Relaxed structures from a DFT study of the etch step Cl2(g) → Cl (on a further H) + Cl (on the site's own Si and its neighbour Si), with the surface's Si-Si (the named bond) and Si-H parted, which frees HCl (the first reaction of Cl2 near the Si-Si chain bond of (*Si)(*SiH)SiCl2; once the site has reacted with 1 HCl) on Si(110), with one H on each top Si atom

They can include metastable forms, forms that only their symmetry keeps from distorting, and reference structures, such as a clean host or a free molecule. Many lattices were held, and may come from another functional. Learned potentials proposed many of the starting structures, and made any amorphous part.

A slab (2 Cl, 24 H and 60 Si atoms), relaxed in r2SCAN+rVV10 with the first 24 atoms held:
86
Lattice="11.531 0 0 0 10.8715 0 0 0 22.5" pbc="T T F"
H 0 0.874 6
H 3.844 0.874 6
H 7.687 0.874 6
H 1.922 3.203 6
H 5.766 3.203 6
H 9.609 3.203 6
H 0 6.309 6
H 3.844 6.309 6
H 7.687 6.309 6
H 1.922 8.639 6
H 5.766 8.639 6
H 9.609 8.639 6
Si 0 0 7.214
Si 3.844 0 7.214
Si 7.687 0 7.214
Si 1.922 4.077 7.214
Si 5.766 4.077 7.214
Si 9.609 4.077 7.214
Si 0 5.436 7.214
Si 3.844 5.436 7.214
Si 7.687 5.436 7.214
Si 1.922 9.513 7.214
Si 5.766 9.513 7.214
Si 9.609 9.513 7.214
Si 3.86 1.369 9.123
Si 7.679 1.364 9.138
Si 11.513 1.377 9.108
Si 1.924 2.699 9.109
Si 9.595 2.723 9.123
Si 0.002 6.794 9.116
Si 3.857 6.788 9.118
Si 7.683 6.78 9.141
Si 9.604 8.146 9.119
Si 1.93 8.154 9.124
Si 5.773 8.156 9.125
Si 5.767 2.738 9.176
Si 11.505 0.033 11.02
Si 1.929 4.044 11.02
Si 0.01 5.393 10.999
Si 3.84 5.405 11.017
Si 5.78 9.531 11.031
Si 9.597 9.52 11.02
Si 1.914 9.603 10.977
Si 3.869 0.036 11.052
Si 7.694 0.023 11.073
Si 9.604 4.049 11.062
Si 7.683 5.405 11.063
Si 5.773 4.044 11.177
Si 0.021 6.827 12.83
Si 3.74 6.912 12.789
Si 5.733 8.124 12.901
Si 9.602 8.091 12.873
Si 1.862 8.264 12.858
Si 3.867 1.347 13.023
Si 0.011 1.353 12.968
Si 1.941 2.707 12.957
Si 9.626 2.715 13.011
Si 7.654 6.758 12.971
Si 7.731 1.294 13.076
Si 5.816 2.669 13.174
H 5.013 5.034 14.467
Si 3.663 5.667 14.716
Si 1.906 4.146 14.803
Si 0.052 5.548 14.753
Si 5.738 9.405 14.84
Si 9.682 9.363 14.801
Si 1.909 9.504 14.849
Si 9.729 4.168 14.861
Si 7.734 10.609 14.871
Si 3.854 10.801 14.894
Si 11.514 10.825 14.854
Si 7.773 5.474 14.955
Si 6.178 3.773 15.32
H 3.784 6.519 15.925
H 0.075 6.416 15.968
H 5.712 8.5 16.029
H 9.739 8.476 16.001
H 1.883 8.561 16.006
H 3.875 0.779 16.122
H 11.447 0.8 16.083
H 1.87 3.355 16.063
H 9.987 3.382 16.095
H 7.822 6.387 16.135
H 7.803 0.287 16.237
Cl 7.427 2.62 16.56
Cl 4.679 3.801 16.796

A slab (2 Cl, 24 H and 60 Si atoms), relaxed in r2SCAN+rVV10 with the first 24 atoms held:
86
Lattice="11.531 0 0 0 10.8715 0 0 0 22.5" pbc="T T F"
H 0 0.874 6
H 3.844 0.874 6
H 7.687 0.874 6
H 1.922 3.203 6
H 5.766 3.203 6
H 9.609 3.203 6
H 0 6.309 6
H 3.844 6.309 6
H 7.687 6.309 6
H 1.922 8.639 6
H 5.766 8.639 6
H 9.609 8.639 6
Si 0 0 7.214
Si 3.844 0 7.214
Si 7.687 0 7.214
Si 1.922 4.077 7.214
Si 5.766 4.077 7.214
Si 9.609 4.077 7.214
Si 0 5.436 7.214
Si 3.844 5.436 7.214
Si 7.687 5.436 7.214
Si 1.922 9.513 7.214
Si 5.766 9.513 7.214
Si 9.609 9.513 7.214
Si 0.017 1.377 9.108
Si 3.851 1.364 9.138
Si 7.671 1.368 9.123
Si 1.935 2.724 9.123
Si 9.606 2.698 9.108
Si 3.848 6.779 9.14
Si 7.673 6.788 9.118
Si 11.528 6.794 9.115
Si 1.927 8.146 9.118
Si 5.757 8.156 9.124
Si 9.601 8.154 9.123
Si 5.763 2.736 9.175
Si 0.024 0.033 11.02
Si 9.599 4.044 11.018
Si 7.688 5.404 11.016
Si 11.518 5.393 10.997
Si 1.932 9.52 11.018
Si 5.75 9.53 11.03
Si 9.617 9.602 10.977
Si 3.836 0.023 11.072
Si 7.661 0.036 11.051
Si 1.925 4.05 11.062
Si 3.846 5.404 11.062
Si 5.756 4.044 11.175
Si 11.506 6.825 12.83
Si 7.788 6.91 12.787
Si 1.925 8.089 12.87
Si 5.795 8.124 12.9
Si 9.666 8.264 12.858
Si 7.662 1.347 13.021
Si 11.518 1.353 12.968
Si 1.903 2.715 13.012
Si 9.588 2.708 12.955
Si 3.874 6.758 12.969
Si 3.799 1.293 13.076
Si 5.714 2.669 13.171
H 6.512 5.036 14.467
Si 7.863 5.667 14.716
Si 9.619 4.145 14.802
Si 11.473 5.547 14.753
Si 1.845 9.359 14.798
Si 5.791 9.404 14.839
Si 9.619 9.504 14.849
Si 1.797 4.169 14.862
Si 3.793 10.605 14.87
Si 0.015 10.824 14.853
Si 7.674 10.802 14.893
Si 3.754 5.474 14.953
Si 5.349 3.774 15.315
H 7.745 6.52 15.925
H 11.448 6.416 15.968
H 1.787 8.473 15.999
H 5.821 8.5 16.028
H 9.644 8.562 16.007
H 0.084 0.798 16.083
H 7.652 0.779 16.121
H 1.541 3.385 16.098
H 9.653 3.354 16.062
H 3.708 6.387 16.134
H 3.72 0.277 16.24
Cl 4.098 2.611 16.545
Cl 6.84 3.808 16.799

A slab (4 Cl, 24 H and 60 Si atoms), relaxed in r2SCAN+rVV10 with the first 24 atoms held:
88
Lattice="11.531 0 0 0 10.8715 0 0 0 27.5" pbc="T T F"
H 0 0.874 6
H 3.844 0.874 6
H 7.687 0.874 6
H 1.922 3.203 6
H 5.766 3.203 6
H 9.609 3.203 6
H 0 6.309 6
H 3.844 6.309 6
H 7.687 6.309 6
H 1.922 8.639 6
H 5.766 8.639 6
H 9.609 8.639 6
Si 0 0 7.214
Si 3.844 0 7.214
Si 7.687 0 7.214
Si 1.922 4.077 7.214
Si 5.766 4.077 7.214
Si 9.609 4.077 7.214
Si 0 5.436 7.214
Si 3.844 5.436 7.214
Si 7.687 5.436 7.214
Si 1.922 9.513 7.214
Si 5.766 9.513 7.214
Si 9.609 9.513 7.214
Si 0.018 1.374 9.11
Si 3.853 1.368 9.132
Si 7.673 1.37 9.124
Si 1.935 2.722 9.12
Si 9.609 2.701 9.11
Si 3.85 6.78 9.14
Si 7.673 6.785 9.121
Si 11.527 6.797 9.114
Si 1.928 8.145 9.118
Si 5.76 8.155 9.123
Si 9.597 8.155 9.124
Si 5.766 2.738 9.177
Si 0.024 0.028 11.022
Si 9.605 4.049 11.021
Si 7.692 5.407 11.027
Si 11.523 5.401 10.997
Si 1.935 9.519 11.018
Si 5.756 9.529 11.028
Si 9.614 9.601 10.979
Si 3.84 0.017 11.056
Si 7.662 0.041 11.055
Si 1.926 4.053 11.052
Si 3.849 5.406 11.063
Si 5.758 4.045 11.18
Si 11.521 6.837 12.827
Si 7.792 6.906 12.808
Si 1.94 8.102 12.882
Si 5.804 8.129 12.903
Si 9.671 8.262 12.86
Si 3.796 1.291 13.046
Si 11.515 1.349 12.968
Si 7.666 1.356 13.024
Si 1.9 2.707 12.991
Si 9.593 2.715 12.956
Si 3.884 6.763 12.969
Si 5.704 2.664 13.171
H 6.53 4.988 14.468
Si 7.864 5.649 14.733
Si 11.494 5.556 14.744
Si 1.8 4.154 14.84
Si 9.644 4.153 14.804
Si 1.865 9.381 14.81
Si 5.8 9.424 14.831
Si 9.629 9.502 14.847
Si 3.76 5.452 14.936
Si 3.81 10.636 14.856
Si 0.021 10.827 14.859
Si 7.69 10.806 14.889
Si 5.352 3.744 15.335
H 11.488 6.411 15.969
H 7.712 6.468 15.962
H 1.819 8.492 16.01
H 5.823 8.529 16.024
H 9.644 8.557 16.004
H 0.079 0.806 16.085
H 7.675 0.767 16.127
H 1.533 3.367 16.069
H 9.714 3.356 16.058
H 3.631 6.377 16.113
H 3.761 0.376 16.197
Cl 4.076 2.694 16.646
Cl 6.924 3.628 16.721
Cl 5.171 6.461 17.902
Cl 6.695 6.633 19.192

A slab (4 Cl, 24 H and 60 Si atoms), relaxed in r2SCAN+rVV10 with the first 24 atoms held:
88
Lattice="11.531 0 0 0 10.8715 0 0 0 27.5" pbc="T T F"
H 0 0.874 6
H 3.844 0.874 6
H 7.687 0.874 6
H 1.922 3.203 6
H 5.766 3.203 6
H 9.609 3.203 6
H 0 6.309 6
H 3.844 6.309 6
H 7.687 6.309 6
H 1.922 8.639 6
H 5.766 8.639 6
H 9.609 8.639 6
Si 0 0 7.214
Si 3.844 0 7.214
Si 7.687 0 7.214
Si 1.922 4.077 7.214
Si 5.766 4.077 7.214
Si 9.609 4.077 7.214
Si 0 5.436 7.214
Si 3.844 5.436 7.214
Si 7.687 5.436 7.214
Si 1.922 9.513 7.214
Si 5.766 9.513 7.214
Si 9.609 9.513 7.214
Si 0.002 1.376 9.104
Si 3.861 1.361 9.14
Si 7.671 1.361 9.13
Si 1.934 2.711 9.122
Si 9.599 2.704 9.105
Si 0 6.799 9.111
Si 3.852 6.784 9.137
Si 7.675 6.786 9.127
Si 1.931 8.151 9.117
Si 5.765 8.156 9.127
Si 9.598 8.153 9.123
Si 5.766 2.736 9.172
Si 0 0.027 11.008
Si 1.924 4.052 11.049
Si 9.593 4.052 11.01
Si 7.695 5.424 11.044
Si 11.521 5.395 10.987
Si 1.929 9.567 10.986
Si 9.603 9.562 11.004
Si 3.868 0.021 11.079
Si 7.666 0.024 11.061
Si 3.841 5.403 11.054
Si 5.768 9.499 11.058
Si 5.774 4.064 11.159
Si 11.52 6.835 12.809
Si 1.884 8.172 12.839
Si 11.512 1.37 12.929
Si 9.605 2.727 12.942
Si 3.826 6.839 12.898
Si 7.765 6.765 12.948
Si 5.819 8.092 12.946
Si 9.618 8.193 12.882
Si 7.699 1.336 13.036
Si 1.93 2.689 12.975
Si 3.834 1.302 13.082
Si 5.751 2.684 13.141
H 6.863 4.804 14.694
Si 0.001 5.535 14.707
Si 11.496 0.005 14.817
Si 9.68 4.164 14.771
Si 1.801 9.448 14.777
Si 9.63 9.47 14.842
Si 1.804 4.078 14.854
Si 3.282 5.855 14.949
Si 5.767 9.403 14.865
Si 3.784 10.635 14.884
Si 7.682 10.75 14.892
Si 8.051 5.806 15.074
Si 5.891 3.655 15.393
H 2.663 6.889 15.804
H 0.003 6.377 15.941
H 0.014 0.85 16.047
H 9.922 3.343 15.99
H 1.67 8.618 16.006
H 9.703 8.576 16.033
H 7.692 0.668 16.149
H 1.588 3.368 16.139
H 5.79 8.531 16.073
H 3.68 0.34 16.241
Cl 5.03 5.669 16.229
Cl 4.287 2.698 16.337
Cl 7.264 3.205 16.848
H 7.838 6.788 16.997
Cl 7.668 7.356 18.215

A slab (4 Cl, 24 H and 60 Si atoms), relaxed in r2SCAN+rVV10 with the first 24 atoms held:
88
Lattice="11.531 0 0 0 10.8715 0 0 0 27.5" pbc="T T F"
H 0 0.874 6
H 3.844 0.874 6
H 7.687 0.874 6
H 1.922 3.203 6
H 5.766 3.203 6
H 9.609 3.203 6
H 0 6.309 6
H 3.844 6.309 6
H 7.687 6.309 6
H 1.922 8.639 6
H 5.766 8.639 6
H 9.609 8.639 6
Si 0 0 7.214
Si 3.844 0 7.214
Si 7.687 0 7.214
Si 1.922 4.077 7.214
Si 5.766 4.077 7.214
Si 9.609 4.077 7.214
Si 0 5.436 7.214
Si 3.844 5.436 7.214
Si 7.687 5.436 7.214
Si 1.922 9.513 7.214
Si 5.766 9.513 7.214
Si 9.609 9.513 7.214
Si 0.019 1.375 9.108
Si 3.852 1.364 9.139
Si 7.672 1.368 9.123
Si 1.936 2.723 9.122
Si 9.608 2.698 9.108
Si 3.848 6.78 9.138
Si 7.674 6.788 9.117
Si 11.529 6.795 9.116
Si 1.928 8.147 9.12
Si 5.758 8.155 9.123
Si 9.6 8.154 9.123
Si 5.764 2.736 9.176
Si 0.024 0.032 11.021
Si 9.602 4.043 11.018
Si 7.691 5.404 11.016
Si 11.521 5.395 10.999
Si 1.933 9.521 11.022
Si 5.752 9.531 11.029
Si 9.616 9.602 10.978
Si 3.839 0.023 11.075
Si 7.661 0.037 11.053
Si 1.926 4.048 11.061
Si 3.846 5.403 11.057
Si 5.757 4.044 11.176
Si 11.508 6.825 12.833
Si 7.789 6.911 12.785
Si 1.927 8.091 12.875
Si 5.796 8.124 12.896
Si 9.667 8.264 12.859
Si 7.662 1.349 13.025
Si 11.519 1.351 12.968
Si 1.904 2.708 13.008
Si 9.59 2.706 12.954
Si 3.874 6.758 12.959
Si 3.804 1.29 13.082
Si 5.715 2.676 13.179
H 6.511 5.056 14.5
Si 7.873 5.677 14.719
Si 9.619 4.143 14.801
Si 11.474 5.543 14.754
Si 1.847 9.36 14.806
Si 5.795 9.396 14.839
Si 1.797 4.163 14.853
Si 3.739 5.487 14.945
Si 9.62 9.504 14.851
Si 3.799 10.601 14.879
Si 0.017 10.823 14.854
Si 7.674 10.8 14.895
Si 5.345 3.794 15.324
H 7.78 6.531 15.929
H 11.454 6.409 15.972
H 1.787 8.474 16.007
H 5.834 8.481 16.018
H 9.646 8.561 16.008
H 0.082 0.8 16.083
H 7.65 0.777 16.123
H 9.651 3.35 16.061
H 1.552 3.383 16.093
H 3.636 6.425 16.098
H 3.731 0.28 16.246
Cl 4.109 2.621 16.556
Cl 6.85 3.81 16.819
Cl 5.627 6.255 18.239
Cl 4.564 7.856 18.798

A slab (4 Cl, 24 H and 60 Si atoms), relaxed in r2SCAN+rVV10 with the first 24 atoms held:
88
Lattice="11.531 0 0 0 10.8715 0 0 0 27.5" pbc="T T F"
H 0 0.874 6
H 3.844 0.874 6
H 7.687 0.874 6
H 1.922 3.203 6
H 5.766 3.203 6
H 9.609 3.203 6
H 0 6.309 6
H 3.844 6.309 6
H 7.687 6.309 6
H 1.922 8.639 6
H 5.766 8.639 6
H 9.609 8.639 6
Si 0 0 7.214
Si 3.844 0 7.214
Si 7.687 0 7.214
Si 1.922 4.077 7.214
Si 5.766 4.077 7.214
Si 9.609 4.077 7.214
Si 0 5.436 7.214
Si 3.844 5.436 7.214
Si 7.687 5.436 7.214
Si 1.922 9.513 7.214
Si 5.766 9.513 7.214
Si 9.609 9.513 7.214
Si 0.019 1.375 9.109
Si 3.852 1.363 9.139
Si 7.672 1.367 9.123
Si 1.936 2.722 9.123
Si 9.608 2.697 9.107
Si 3.848 6.781 9.137
Si 7.674 6.789 9.117
Si 11.529 6.795 9.117
Si 1.927 8.148 9.12
Si 5.757 8.156 9.124
Si 9.602 8.155 9.124
Si 5.765 2.735 9.174
Si 0.026 0.035 11.024
Si 9.602 4.041 11.018
Si 7.692 5.403 11.013
Si 11.52 5.392 11
Si 1.933 9.52 11.023
Si 5.75 9.531 11.031
Si 9.618 9.602 10.98
Si 3.837 0.025 11.079
Si 7.661 0.036 11.053
Si 1.926 4.048 11.06
Si 3.847 5.401 11.052
Si 5.759 4.044 11.171
Si 11.505 6.817 12.838
Si 7.791 6.91 12.782
Si 1.925 8.081 12.869
Si 5.796 8.12 12.896
Si 9.669 8.263 12.86
Si 7.664 1.348 13.023
Si 11.524 1.357 12.971
Si 1.907 2.721 13.015
Si 9.59 2.707 12.957
Si 3.876 6.751 12.955
Si 3.803 1.296 13.086
Si 5.719 2.679 13.173
H 6.503 5.073 14.493
Si 7.872 5.681 14.72
Si 9.611 4.139 14.809
Si 11.468 5.541 14.768
Si 1.841 9.35 14.797
Si 5.791 9.397 14.837
Si 1.8 4.172 14.87
Si 9.618 9.505 14.85
Si 3.791 10.592 14.872
Si 0.017 10.822 14.852
Si 7.671 10.8 14.894
Si 3.747 5.496 14.951
Si 5.368 3.815 15.309
H 7.777 6.545 15.923
H 11.44 6.414 15.979
H 1.783 8.469 16.001
H 5.823 8.493 16.026
H 9.647 8.565 16.01
H 0.089 0.793 16.084
H 7.645 0.778 16.122
H 9.629 3.345 16.067
H 1.562 3.369 16.096
H 3.709 6.463 16.084
H 3.709 0.235 16.253
Cl 4.131 2.559 16.497
Cl 6.809 3.868 16.837
Cl 3.228 4.602 18.452
Cl 2.548 6.136 19.56

A slab (4 Cl, 24 H and 60 Si atoms), relaxed in r2SCAN+rVV10 with the first 24 atoms held:
88
Lattice="11.531 0 0 0 10.8715 0 0 0 27.5" pbc="T T F"
H 0 0.874 6
H 3.844 0.874 6
H 7.687 0.874 6
H 1.922 3.203 6
H 5.766 3.203 6
H 9.609 3.203 6
H 0 6.309 6
H 3.844 6.309 6
H 7.687 6.309 6
H 1.922 8.639 6
H 5.766 8.639 6
H 9.609 8.639 6
Si 0 0 7.214
Si 3.844 0 7.214
Si 7.687 0 7.214
Si 1.922 4.077 7.214
Si 5.766 4.077 7.214
Si 9.609 4.077 7.214
Si 0 5.436 7.214
Si 3.844 5.436 7.214
Si 7.687 5.436 7.214
Si 1.922 9.513 7.214
Si 5.766 9.513 7.214
Si 9.609 9.513 7.214
Si 0.019 1.375 9.108
Si 3.852 1.363 9.139
Si 7.672 1.368 9.122
Si 1.936 2.723 9.124
Si 9.608 2.698 9.108
Si 3.848 6.781 9.138
Si 7.674 6.788 9.117
Si 11.529 6.794 9.116
Si 1.928 8.147 9.119
Si 5.758 8.156 9.124
Si 9.602 8.154 9.123
Si 5.764 2.736 9.174
Si 0.026 0.035 11.024
Si 9.602 4.041 11.019
Si 7.692 5.404 11.015
Si 11.52 5.394 10.999
Si 1.933 9.52 11.021
Si 5.751 9.532 11.031
Si 9.619 9.602 10.977
Si 3.837 0.025 11.077
Si 7.663 0.035 11.051
Si 1.925 4.048 11.064
Si 3.847 5.401 11.056
Si 5.76 4.043 11.174
Si 11.505 6.821 12.835
Si 7.793 6.91 12.785
Si 1.923 8.088 12.872
Si 5.8 8.124 12.898
Si 9.669 8.265 12.858
Si 7.667 1.345 13.021
Si 11.523 1.355 12.973
Si 1.906 2.72 13.018
Si 9.591 2.708 12.957
Si 3.876 6.763 12.955
Si 3.801 1.294 13.084
Si 5.721 2.67 13.171
H 6.505 5.058 14.482
Si 7.866 5.674 14.718
Si 9.615 4.142 14.808
Si 11.466 5.551 14.765
Si 1.843 9.354 14.802
Si 5.791 9.4 14.839
Si 9.618 9.506 14.849
Si 1.793 4.175 14.873
Si 3.76 5.467 14.929
Si 3.792 10.598 14.875
Si 0.016 10.823 14.856
Si 7.673 10.801 14.894
Si 5.359 3.776 15.316
H 7.764 6.535 15.923
H 11.437 6.422 15.977
H 1.786 8.466 16.001
H 5.821 8.494 16.027
H 9.639 8.56 16.003
H 0.086 0.796 16.086
H 7.648 0.781 16.121
H 9.642 3.349 16.067
H 1.554 3.382 16.105
H 3.762 6.426 16.087
H 3.717 0.252 16.251
Cl 4.111 2.592 16.521
Cl 6.823 3.844 16.823
Cl 2.548 6.108 18.036
Cl 1.519 6.021 19.762

A slab (4 Cl, 24 H and 60 Si atoms), relaxed in r2SCAN+rVV10 with the first 24 atoms held:
88
Lattice="11.531 0 0 0 10.8715 0 0 0 27.5" pbc="T T F"
H 0 0.874 6
H 3.844 0.874 6
H 7.687 0.874 6
H 1.922 3.203 6
H 5.766 3.203 6
H 9.609 3.203 6
H 0 6.309 6
H 3.844 6.309 6
H 7.687 6.309 6
H 1.922 8.639 6
H 5.766 8.639 6
H 9.609 8.639 6
Si 0 0 7.214
Si 3.844 0 7.214
Si 7.687 0 7.214
Si 1.922 4.077 7.214
Si 5.766 4.077 7.214
Si 9.609 4.077 7.214
Si 0 5.436 7.214
Si 3.844 5.436 7.214
Si 7.687 5.436 7.214
Si 1.922 9.513 7.214
Si 5.766 9.513 7.214
Si 9.609 9.513 7.214
Si 0.018 1.375 9.108
Si 3.852 1.364 9.137
Si 7.671 1.369 9.123
Si 1.936 2.722 9.122
Si 9.607 2.699 9.109
Si 3.848 6.781 9.139
Si 7.674 6.787 9.119
Si 11.528 6.795 9.115
Si 1.927 8.146 9.119
Si 5.758 8.156 9.123
Si 9.6 8.154 9.123
Si 5.764 2.737 9.176
Si 0.023 0.032 11.021
Si 9.602 4.044 11.02
Si 7.691 5.405 11.021
Si 11.521 5.395 10.998
Si 1.933 9.521 11.02
Si 5.752 9.53 11.029
Si 9.615 9.601 10.977
Si 3.837 0.022 11.07
Si 7.661 0.038 11.054
Si 1.925 4.049 11.06
Si 3.847 5.402 11.057
Si 5.758 4.044 11.177
Si 11.51 6.828 12.829
Si 7.792 6.908 12.796
Si 1.928 8.094 12.875
Si 5.801 8.124 12.897
Si 9.668 8.264 12.858
Si 7.663 1.35 13.025
Si 11.517 1.352 12.969
Si 1.903 2.709 13.005
Si 9.589 2.711 12.958
Si 3.877 6.763 12.958
Si 3.8 1.29 13.073
Si 5.711 2.67 13.175
H 6.515 5.026 14.475
Si 7.86 5.666 14.728
Si 9.623 4.149 14.807
Si 11.476 5.551 14.751
Si 1.851 9.364 14.806
Si 5.796 9.403 14.835
Si 9.623 9.503 14.848
Si 1.791 4.162 14.853
Si 3.751 5.46 14.928
Si 3.802 10.607 14.871
Si 0.018 10.824 14.855
Si 7.678 10.801 14.894
Si 5.353 3.766 15.329
H 7.731 6.507 15.945
H 11.461 6.417 15.968
H 1.794 8.475 16.005
H 5.827 8.497 16.021
H 9.65 8.557 16.003
H 0.083 0.801 16.083
H 7.656 0.773 16.125
H 1.539 3.381 16.091
H 9.673 3.355 16.064
H 3.636 6.413 16.088
H 3.741 0.291 16.237
Cl 4.089 2.631 16.567
Cl 6.873 3.739 16.776
Cl 4.806 6.493 18.019
Cl 5.844 6.688 19.731
